Relaxed structures from a DFT study of a neutral Sb atom on Si's site in clean Si(001)-2×1, strained by +1.5% in its plane

They can include metastable forms and reference structures, such as a clean host or a free molecule. Learned potentials proposed many of the starting structures, and made any amorphous part.

A slab (H32SbSi223, net moment 1 μB), relaxed in r2SCAN+rVV10 with the first 64 atoms held:
256
Lattice="15.6054 0 0 0 15.6054 0 0 0 30" pbc="T T F"
H 1.144 1.951 6
H 2.758 1.951 6
H 5.045 1.951 6
H 6.659 1.951 6
H 8.946 1.951 6
H 10.56 1.951 6
H 12.848 1.951 6
H 14.462 1.951 6
H 1.144 5.852 6
H 2.758 5.852 6
H 5.045 5.852 6
H 6.659 5.852 6
H 8.946 5.852 6
H 10.56 5.852 6
H 12.848 5.852 6
H 14.462 5.852 6
H 1.144 9.753 6
H 2.758 9.753 6
H 5.045 9.753 6
H 6.659 9.753 6
H 8.946 9.753 6
H 10.56 9.753 6
H 12.848 9.753 6
H 14.462 9.753 6
H 1.144 13.655 6
H 2.758 13.655 6
H 5.045 13.655 6
H 6.659 13.655 6
H 8.946 13.655 6
H 10.56 13.655 6
H 12.848 13.655 6
H 14.462 13.655 6
Si 0 1.951 6.955
Si 3.901 1.951 6.955
Si 7.803 1.951 6.955
Si 11.704 1.951 6.955
Si 0 5.852 6.955
Si 3.901 5.852 6.955
Si 7.803 5.852 6.955
Si 11.704 5.852 6.955
Si 0 9.753 6.955
Si 3.901 9.753 6.955
Si 7.803 9.753 6.955
Si 11.704 9.753 6.955
Si 0 13.655 6.955
Si 3.901 13.655 6.955
Si 7.803 13.655 6.955
Si 11.704 13.655 6.955
Si 0 0 8.3
Si 3.901 0 8.3
Si 7.803 0 8.3
Si 11.704 0 8.3
Si 0 3.901 8.3
Si 3.901 3.901 8.3
Si 7.803 3.901 8.3
Si 11.704 3.901 8.3
Si 0 7.803 8.3
Si 3.901 7.803 8.3
Si 7.803 7.803 8.3
Si 11.704 7.803 8.3
Si 0 11.704 8.3
Si 3.901 11.704 8.3
Si 7.803 11.704 8.3
Si 11.704 11.704 8.3
Si 1.951 0 9.639
Si 5.852 0 9.646
Si 9.753 0 9.638
Si 13.654 0 9.646
Si 1.951 3.901 9.639
Si 5.852 3.901 9.646
Si 9.754 3.901 9.639
Si 13.655 3.901 9.646
Si 1.951 7.803 9.639
Si 5.852 7.803 9.646
Si 9.753 7.803 9.639
Si 13.654 7.803 9.646
Si 1.951 11.704 9.639
Si 5.852 11.704 9.646
Si 9.754 11.704 9.639
Si 13.654 11.704 9.646
Si 1.951 1.95 10.98
Si 5.853 1.951 10.992
Si 9.753 1.951 10.979
Si 13.654 1.951 10.993
Si 1.951 5.852 10.979
Si 5.853 5.852 10.992
Si 9.753 5.852 10.978
Si 13.654 5.852 10.992
Si 1.951 9.753 10.98
Si 5.853 9.753 10.993
Si 9.753 9.753 10.979
Si 13.654 9.753 10.993
Si 1.951 13.655 10.979
Si 5.853 13.655 10.992
Si 9.753 13.655 10.978
Si 13.653 13.655 10.992
Si 0.008 1.95 12.329
Si 3.895 1.95 12.329
Si 7.811 1.951 12.33
Si 11.695 1.95 12.33
Si 0.008 5.851 12.328
Si 3.894 5.853 12.329
Si 7.811 5.851 12.329
Si 11.695 5.853 12.329
Si 0.008 9.753 12.329
Si 3.894 9.753 12.329
Si 7.811 9.754 12.33
Si 11.695 9.753 12.33
Si 0.007 13.655 12.327
Si 3.895 13.655 12.329
Si 7.811 13.654 12.329
Si 11.694 13.655 12.329
Si 0.012 -0.002 13.671
Si 3.895 0 13.674
Si 7.819 -0.001 13.672
Si 11.693 0 13.674
Si 0.007 3.901 13.672
Si 3.887 3.902 13.672
Si 7.812 3.901 13.674
Si 11.687 3.902 13.672
Si 0.014 7.802 13.672
Si 3.894 7.803 13.674
Si 7.82 7.802 13.673
Si 11.695 7.803 13.674
Si 0.008 11.706 13.671
Si 3.889 11.704 13.673
Si 7.812 11.704 13.674
Si 11.687 11.705 13.672
Si 5.86 -0.002 14.991
Si 9.756 -0.001 15.046
Si 13.657 -0.001 14.991
Si 1.947 3.901 15.04
Si 5.848 3.901 14.991
Si 9.749 3.901 15.045
Si 13.648 3.901 14.989
Si 1.954 7.803 15.04
Si 5.859 7.803 14.99
Si 9.757 7.803 15.046
Si 13.658 7.803 14.991
Si 1.948 11.706 15.038
Si 5.85 11.705 14.993
Si 9.749 11.705 15.045
Si 13.649 11.707 14.987
Si 1.953 15.603 15.038
Si 5.853 1.95 16.323
Si 13.648 1.952 16.322
Si 5.854 5.852 16.323
Si 13.651 5.851 16.323
Si 5.857 9.752 16.324
Si 13.655 9.757 16.318
Si 5.858 13.655 16.327
Si 13.653 13.654 16.324
Si 1.944 1.948 16.39
Si 9.752 1.951 16.401
Si 1.949 5.852 16.395
Si 9.755 5.852 16.401
Si 1.948 9.756 16.391
Si 9.755 9.754 16.401
Si 1.955 13.655 16.396
Si 9.754 13.654 16.402
Si 3.934 1.938 17.692
Si 7.762 1.949 17.709
Si 11.74 1.95 17.709
Si 15.56 1.951 17.698
Si 3.941 5.852 17.699
Si 7.764 5.852 17.708
Si 11.743 5.851 17.711
Si 15.564 5.852 17.701
Si 3.939 9.759 17.693
Si 7.767 9.755 17.712
Si 11.748 9.759 17.703
Si 15.566 9.759 17.698
Si 3.945 13.655 17.705
Si 7.767 13.653 17.713
Si 11.743 13.654 17.709
Si 15.57 13.654 17.698
Si 15.526 -0.001 19.037
Si 3.963 3.889 19.025
Si 15.558 3.899 19.043
Si 3.924 7.811 19.035
Si 11.749 7.81 19.045
Si 15.522 7.807 19.035
Si 3.99 11.702 19.045
Si 15.578 11.707 19.045
Si 3.935 -0.001 19.052
Si 7.729 0 19.056
Si 11.737 0.001 19.052
Si 7.768 3.902 19.053
Si 11.772 3.9 19.058
Si 7.735 7.8 19.054
Si 7.78 11.702 19.062
Si 11.783 11.705 19.054
Si 1.916 -0.001 20.264
Si 1.969 3.895 20.256
Si 9.77 3.885 20.295
Si 1.913 7.81 20.259
Si 9.743 7.824 20.275
Si 1.99 11.706 20.263
Si 9.79 11.701 20.292
Si 9.728 15.602 20.282
Si 5.859 3.866 20.484
Si 13.676 3.903 20.516
Si 5.814 7.83 20.492
Si 13.634 7.809 20.508
Si 5.886 11.699 20.515
Si 13.692 11.711 20.505
Si 5.826 15.599 20.515
Si 13.633 15.602 20.502
Si 9.849 5.866 21.546
Si 9.759 1.937 21.61
Si 1.946 1.951 21.576
Si 1.913 5.851 21.556
Si 1.958 9.756 21.579
Si 9.777 9.754 21.61
Si 1.956 13.655 21.579
Si 9.76 13.655 21.593
Si 5.68 5.839 21.801
Si 5.845 1.943 21.914
Si 13.66 1.942 21.892
Si 13.654 5.861 21.9
Si 5.867 9.755 21.922
Si 13.673 9.762 21.891
Si 5.858 13.648 21.907
Si 13.661 13.659 21.898
Si 0.117 1.844 23.115
Si 7.915 1.767 23.131
Si 11.605 2.028 23.121
Si 3.769 2.054 23.118
Si 3.704 5.741 23.113
Si 11.601 5.786 23.133
Si 0.11 5.956 23.113
Si 0.128 9.656 23.113
Si 7.949 9.681 23.134
Si 3.786 9.861 23.121
Si 11.623 9.872 23.114
Si 3.785 13.553 23.118
Si 11.597 13.566 23.114
Si 7.929 13.746 23.117
Si 0.125 13.756 23.113
Sb 7.872 5.946 23.233
Si 0.986 3.898 23.841
Si 2.887 7.818 23.841
Si 1.004 11.706 23.845
Si 8.826 11.722 23.811
Si 2.901 15.602 23.844
Si 10.711 15.597 23.833
Si 8.92 3.704 23.896
Si 10.772 7.851 23.868
Si 3.21 3.895 24.544
Si 11.131 3.891 24.55
Si 0.667 7.805 24.526
Si 3.229 11.708 24.533
Si 11.044 11.717 24.519
Si 0.676 15.603 24.526
Si 8.486 15.558 24.559
Si 8.576 8.003 24.752

A slab (H32SbSi223, net moment 1 μB), relaxed in r2SCAN+rVV10 with the first 64 atoms held:
256
Lattice="15.6054 0 0 0 15.6054 0 0 0 30" pbc="T T F"
H 1.144 1.951 6
H 2.758 1.951 6
H 5.045 1.951 6
H 6.659 1.951 6
H 8.946 1.951 6
H 10.56 1.951 6
H 12.848 1.951 6
H 14.462 1.951 6
H 1.144 5.852 6
H 2.758 5.852 6
H 5.045 5.852 6
H 6.659 5.852 6
H 8.946 5.852 6
H 10.56 5.852 6
H 12.848 5.852 6
H 14.462 5.852 6
H 1.144 9.753 6
H 2.758 9.753 6
H 5.045 9.753 6
H 6.659 9.753 6
H 8.946 9.753 6
H 10.56 9.753 6
H 12.848 9.753 6
H 14.462 9.753 6
H 1.144 13.655 6
H 2.758 13.655 6
H 5.045 13.655 6
H 6.659 13.655 6
H 8.946 13.655 6
H 10.56 13.655 6
H 12.848 13.655 6
H 14.462 13.655 6
Si 0 1.951 6.955
Si 3.901 1.951 6.955
Si 7.803 1.951 6.955
Si 11.704 1.951 6.955
Si 0 5.852 6.955
Si 3.901 5.852 6.955
Si 7.803 5.852 6.955
Si 11.704 5.852 6.955
Si 0 9.753 6.955
Si 3.901 9.753 6.955
Si 7.803 9.753 6.955
Si 11.704 9.753 6.955
Si 0 13.655 6.955
Si 3.901 13.655 6.955
Si 7.803 13.655 6.955
Si 11.704 13.655 6.955
Si 0 0 8.3
Si 3.901 0 8.3
Si 7.803 0 8.3
Si 11.704 0 8.3
Si 0 3.901 8.3
Si 3.901 3.901 8.3
Si 7.803 3.901 8.3
Si 11.704 3.901 8.3
Si 0 7.803 8.3
Si 3.901 7.803 8.3
Si 7.803 7.803 8.3
Si 11.704 7.803 8.3
Si 0 11.704 8.3
Si 3.901 11.704 8.3
Si 7.803 11.704 8.3
Si 11.704 11.704 8.3
Si 1.951 0 9.639
Si 5.852 0 9.646
Si 9.754 0 9.639
Si 13.655 0.001 9.646
Si 1.95 3.901 9.639
Si 5.852 3.901 9.646
Si 9.753 3.901 9.639
Si 13.655 3.901 9.646
Si 1.951 7.803 9.639
Si 5.852 7.803 9.646
Si 9.754 7.803 9.639
Si 13.655 7.803 9.646
Si 1.95 11.704 9.639
Si 5.852 11.704 9.646
Si 9.753 11.704 9.639
Si 13.655 11.703 9.646
Si 1.951 1.951 10.979
Si 5.852 1.951 10.992
Si 9.754 1.951 10.979
Si 13.655 1.951 10.993
Si 1.95 5.852 10.979
Si 5.852 5.852 10.993
Si 9.754 5.852 10.979
Si 13.655 5.852 10.993
Si 1.95 9.753 10.979
Si 5.852 9.753 10.992
Si 9.754 9.753 10.979
Si 13.655 9.753 10.993
Si 1.95 13.655 10.979
Si 5.852 13.655 10.992
Si 9.754 13.655 10.979
Si 13.655 13.655 10.99
Si 7.811 1.949 12.329
Si 0.008 1.95 12.33
Si 3.893 1.951 12.329
Si 11.696 1.951 12.33
Si 0.008 5.852 12.329
Si 3.893 5.852 12.329
Si 7.811 5.852 12.329
Si 11.696 5.852 12.33
Si 0.008 9.753 12.33
Si 3.893 9.754 12.329
Si 7.811 9.753 12.329
Si 11.696 9.754 12.33
Si 0.007 13.654 12.327
Si 3.894 13.655 12.328
Si 7.811 13.655 12.328
Si 11.697 13.655 12.327
Si 3.886 0 13.672
Si 7.811 -0.001 13.673
Si 11.691 -0.001 13.671
Si 0.015 3.902 13.673
Si 3.892 3.901 13.673
Si 7.819 3.901 13.672
Si 11.696 3.902 13.675
Si 0.008 7.802 13.674
Si 3.885 7.803 13.672
Si 7.812 7.803 13.674
Si 11.689 7.802 13.673
Si 0.013 11.705 13.671
Si 3.893 11.705 13.673
Si 7.818 11.704 13.672
Si 11.697 11.706 13.672
Si 0.007 15.603 13.672
Si 13.651 -0.001 14.992
Si 1.954 3.9 15.043
Si 5.857 3.899 14.989
Si 9.757 3.9 15.043
Si 13.66 3.901 14.993
Si 1.947 7.804 15.043
Si 5.847 7.805 14.989
Si 9.75 7.803 15.044
Si 13.65 7.803 14.993
Si 1.952 11.708 15.039
Si 5.857 11.706 14.991
Si 9.758 11.708 15.04
Si 13.659 11.705 14.992
Si 1.946 15.601 15.039
Si 5.847 15.603 14.991
Si 9.752 15.602 15.04
Si 5.853 1.949 16.323
Si 13.657 1.95 16.325
Si 5.852 5.852 16.319
Si 13.655 5.852 16.325
Si 5.851 9.755 16.323
Si 13.652 9.754 16.325
Si 5.852 13.655 16.328
Si 13.655 13.655 16.325
Si 1.945 1.946 16.392
Si 9.761 1.946 16.393
Si 1.948 5.852 16.399
Si 9.756 5.852 16.4
Si 1.943 9.758 16.392
Si 9.759 9.758 16.393
Si 1.951 13.655 16.4
Si 9.753 13.655 16.4
Si 3.935 1.937 17.695
Si 7.771 1.935 17.695
Si 11.746 1.948 17.706
Si 15.567 1.948 17.708
Si 3.944 5.851 17.701
Si 7.76 5.853 17.702
Si 11.744 5.851 17.708
Si 15.565 5.853 17.708
Si 3.933 9.769 17.695
Si 7.769 9.768 17.695
Si 11.743 9.756 17.708
Si 15.563 9.756 17.705
Si 3.941 13.653 17.709
Si 7.763 13.657 17.71
Si 11.742 13.654 17.705
Si 15.567 13.656 17.705
Si 3.907 3.889 19.032
Si 7.755 3.89 19.028
Si 11.745 3.899 19.048
Si 3.949 7.814 19.027
Si 7.797 7.815 19.032
Si 15.564 7.805 19.048
Si 15.528 11.707 19.048
Si 11.781 15.603 19.049
Si 7.773 -0.001 19.061
Si 15.529 3.901 19.05
Si 11.78 7.803 19.051
Si 3.931 11.705 19.061
Si 7.726 11.707 19.055
Si 11.736 11.706 19.052
Si 3.978 15.602 19.055
Si 15.574 15.603 19.052
Si 9.787 0 20.282
Si 1.917 3.893 20.291
Si 9.738 3.895 20.28
Si 1.966 7.809 20.279
Si 9.787 7.81 20.291
Si 1.917 11.704 20.282
Si 9.725 11.709 20.278
Si 1.979 15.6 20.278
Si 5.827 3.758 20.429
Si 5.877 7.947 20.429
Si 13.631 3.899 20.514
Si 13.679 7.805 20.514
Si 5.824 11.719 20.519
Si 13.628 11.71 20.507
Si 5.879 15.59 20.519
Si 13.682 15.599 20.507
Si 1.944 1.94 21.595
Si 9.762 1.95 21.593
Si 9.796 5.847 21.583
Si 1.908 5.857 21.582
Si 1.942 9.754 21.592
Si 9.759 9.764 21.595
Si 1.95 13.654 21.594
Si 9.754 13.656 21.594
Si 5.856 1.913 21.937
Si 13.655 1.942 21.893
Si 13.655 5.852 21.902
Si 5.849 9.791 21.937
Si 13.655 9.763 21.893
Si 5.852 13.655 21.918
Si 13.655 13.655 21.903
Sb 5.852 5.852 21.984
Si 3.765 1.847 23.132
Si 11.597 1.844 23.115
Si 0.107 2.032 23.114
Si 7.944 2.047 23.13
Si 0.098 5.759 23.13
Si 11.606 5.944 23.13
Si 3.759 9.657 23.129
Si 11.597 9.673 23.114
Si 0.107 9.86 23.115
Si 7.939 9.857 23.132
Si 7.924 13.55 23.125
Si 0.116 13.554 23.12
Si 3.78 13.76 23.126
Si 11.588 13.755 23.119
Si 8.13 5.723 23.259
Si 3.574 5.982 23.258
Si 2.897 11.715 23.84
Si 10.712 11.712 23.845
Si 0.992 15.597 23.847
Si 8.807 15.594 23.838
Si 2.845 3.862 23.903
Si 10.745 3.887 23.863
Si 0.957 7.817 23.864
Si 8.86 7.842 23.903
Si 11.031 -0.001 24.526
Si 0.616 3.884 24.53
Si 11.089 7.82 24.529
Si 0.673 11.705 24.528
Si 8.486 11.708 24.544
Si 3.218 15.602 24.544
Si 8.534 3.832 24.634
Si 3.169 7.872 24.633

A slab (H32SbSi223, net moment 1 μB), relaxed in r2SCAN+rVV10 with the first 64 atoms held:
256
Lattice="15.6054 0 0 0 15.6054 0 0 0 30" pbc="T T F"
H 1.144 1.951 6
H 2.758 1.951 6
H 5.045 1.951 6
H 6.659 1.951 6
H 8.946 1.951 6
H 10.56 1.951 6
H 12.848 1.951 6
H 14.462 1.951 6
H 1.144 5.852 6
H 2.758 5.852 6
H 5.045 5.852 6
H 6.659 5.852 6
H 8.946 5.852 6
H 10.56 5.852 6
H 12.848 5.852 6
H 14.462 5.852 6
H 1.144 9.753 6
H 2.758 9.753 6
H 5.045 9.753 6
H 6.659 9.753 6
H 8.946 9.753 6
H 10.56 9.753 6
H 12.848 9.753 6
H 14.462 9.753 6
H 1.144 13.655 6
H 2.758 13.655 6
H 5.045 13.655 6
H 6.659 13.655 6
H 8.946 13.655 6
H 10.56 13.655 6
H 12.848 13.655 6
H 14.462 13.655 6
Si 0 1.951 6.955
Si 3.901 1.951 6.955
Si 7.803 1.951 6.955
Si 11.704 1.951 6.955
Si 0 5.852 6.955
Si 3.901 5.852 6.955
Si 7.803 5.852 6.955
Si 11.704 5.852 6.955
Si 0 9.753 6.955
Si 3.901 9.753 6.955
Si 7.803 9.753 6.955
Si 11.704 9.753 6.955
Si 0 13.655 6.955
Si 3.901 13.655 6.955
Si 7.803 13.655 6.955
Si 11.704 13.655 6.955
Si 0 0 8.3
Si 3.901 0 8.3
Si 7.803 0 8.3
Si 11.704 0 8.3
Si 0 3.901 8.3
Si 3.901 3.901 8.3
Si 7.803 3.901 8.3
Si 11.704 3.901 8.3
Si 0 7.803 8.3
Si 3.901 7.803 8.3
Si 7.803 7.803 8.3
Si 11.704 7.803 8.3
Si 0 11.704 8.3
Si 3.901 11.704 8.3
Si 7.803 11.704 8.3
Si 11.704 11.704 8.3
Si 1.95 0 9.639
Si 5.852 0 9.646
Si 9.753 0 9.639
Si 13.655 0.001 9.646
Si 1.951 3.901 9.639
Si 5.852 3.901 9.646
Si 9.754 3.901 9.639
Si 13.655 3.901 9.646
Si 1.95 7.803 9.639
Si 5.852 7.803 9.646
Si 9.753 7.803 9.639
Si 13.655 7.803 9.646
Si 1.951 11.704 9.639
Si 5.852 11.704 9.646
Si 9.754 11.704 9.639
Si 13.655 11.703 9.646
Si 1.95 1.951 10.979
Si 5.852 1.951 10.992
Si 9.754 1.951 10.979
Si 13.655 1.951 10.993
Si 1.95 5.852 10.979
Si 5.852 5.852 10.992
Si 9.754 5.852 10.979
Si 13.655 5.852 10.993
Si 1.95 9.753 10.979
Si 5.852 9.753 10.992
Si 9.754 9.753 10.979
Si 13.655 9.753 10.993
Si 1.95 13.655 10.979
Si 5.852 13.655 10.992
Si 9.754 13.655 10.979
Si 13.655 13.655 10.99
Si 3.893 1.95 12.329
Si 0.008 1.951 12.33
Si 7.811 1.95 12.329
Si 11.696 1.951 12.33
Si 0.008 5.851 12.33
Si 3.893 5.853 12.329
Si 7.811 5.851 12.329
Si 11.696 5.853 12.33
Si 0.008 9.753 12.33
Si 3.893 9.754 12.329
Si 7.811 9.754 12.329
Si 11.696 9.753 12.33
Si 0.007 13.654 12.327
Si 3.894 13.655 12.328
Si 7.81 13.654 12.328
Si 11.697 13.655 12.327
Si 3.893 0 13.673
Si 7.818 -0.001 13.672
Si 11.697 -0.002 13.672
Si 0.008 3.901 13.674
Si 3.885 3.901 13.672
Si 7.812 3.901 13.673
Si 11.689 3.902 13.673
Si 0.015 7.802 13.673
Si 3.892 7.803 13.674
Si 7.819 7.803 13.672
Si 11.696 7.803 13.674
Si 0.007 11.705 13.672
Si 3.886 11.705 13.672
Si 7.811 11.704 13.673
Si 11.691 11.706 13.671
Si 0.013 15.604 13.671
Si 13.659 -0.001 14.992
Si 1.947 3.901 15.043
Si 5.846 3.899 14.989
Si 9.75 3.901 15.043
Si 13.65 3.901 14.992
Si 1.954 7.803 15.044
Si 5.857 7.805 14.989
Si 9.757 7.803 15.044
Si 13.66 7.803 14.993
Si 1.946 11.708 15.039
Si 5.847 11.706 14.991
Si 9.752 11.708 15.04
Si 13.651 11.705 14.992
Si 1.952 15.601 15.04
Si 5.857 15.603 14.991
Si 9.758 15.601 15.039
Si 5.851 1.949 16.322
Si 13.652 1.95 16.324
Si 5.852 5.852 16.319
Si 13.655 5.852 16.325
Si 5.853 9.755 16.322
Si 13.657 9.754 16.325
Si 5.852 13.655 16.328
Si 13.655 13.655 16.326
Si 1.943 1.946 16.393
Si 9.759 1.945 16.393
Si 1.948 5.852 16.4
Si 9.756 5.852 16.399
Si 1.945 9.759 16.393
Si 9.761 9.758 16.393
Si 1.951 13.655 16.4
Si 9.753 13.655 16.4
Si 3.933 1.935 17.695
Si 7.769 1.937 17.695
Si 11.743 1.948 17.708
Si 15.563 1.948 17.705
Si 3.944 5.853 17.702
Si 7.76 5.851 17.702
Si 11.744 5.852 17.708
Si 15.565 5.852 17.708
Si 3.935 9.767 17.695
Si 7.771 9.77 17.695
Si 11.746 9.756 17.706
Si 15.567 9.756 17.708
Si 3.941 13.656 17.709
Si 7.763 13.653 17.709
Si 11.742 13.655 17.705
Si 15.567 13.654 17.705
Si 3.949 3.89 19.028
Si 7.797 3.89 19.032
Si 15.564 3.899 19.048
Si 3.907 7.814 19.032
Si 7.755 7.814 19.028
Si 11.745 7.805 19.048
Si 11.782 11.706 19.049
Si 15.528 15.603 19.048
Si 11.78 3.901 19.051
Si 15.529 7.803 19.051
Si 3.978 11.707 19.055
Si 7.774 11.706 19.061
Si 15.574 11.706 19.052
Si 3.931 15.604 19.061
Si 7.726 15.603 19.054
Si 11.736 15.603 19.052
Si 1.917 0 20.282
Si 1.966 3.894 20.279
Si 9.787 3.893 20.291
Si 1.917 7.81 20.291
Si 9.738 7.81 20.279
Si 1.979 11.708 20.278
Si 9.787 11.704 20.283
Si 9.725 15.601 20.277
Si 5.877 3.757 20.43
Si 5.827 7.947 20.43
Si 13.679 3.899 20.514
Si 13.631 7.805 20.514
Si 5.88 11.719 20.52
Si 13.682 11.71 20.508
Si 5.824 15.59 20.519
Si 13.628 15.599 20.507
Si 1.942 1.95 21.593
Si 9.759 1.94 21.596
Si 1.908 5.847 21.581
Si 9.795 5.857 21.582
Si 1.944 9.763 21.596
Si 9.761 9.754 21.593
Si 1.95 13.655 21.593
Si 9.754 13.655 21.593
Si 5.849 1.913 21.937
Si 13.655 1.941 21.893
Si 13.655 5.852 21.902
Si 5.856 9.791 21.937
Si 13.655 9.762 21.894
Si 5.852 13.655 21.918
Si 13.655 13.655 21.904
Sb 5.852 5.852 21.984
Si 0.107 1.842 23.116
Si 7.939 1.846 23.133
Si 3.76 2.048 23.13
Si 11.597 2.033 23.114
Si 11.605 5.76 23.129
Si 0.099 5.944 23.13
Si 0.107 9.67 23.115
Si 7.944 9.655 23.13
Si 3.765 9.858 23.132
Si 11.597 9.861 23.115
Si 3.779 13.551 23.124
Si 11.587 13.556 23.119
Si 0.117 13.754 23.119
Si 7.925 13.759 23.125
Si 3.574 5.724 23.258
Si 8.13 5.981 23.259
Si 0.992 11.71 23.845
Si 8.806 11.713 23.838
Si 2.898 15.596 23.838
Si 10.712 15.599 23.847
Si 0.958 3.885 23.863
Si 8.86 3.861 23.902
Si 2.844 7.844 23.902
Si 10.744 7.819 23.862
Si 11.088 3.886 24.529
Si 0.615 7.818 24.532
Si 3.217 11.709 24.543
Si 11.029 11.706 24.525
Si 0.675 15.603 24.527
Si 8.487 15.6 24.545
Si 3.169 3.834 24.634
Si 8.534 7.87 24.636
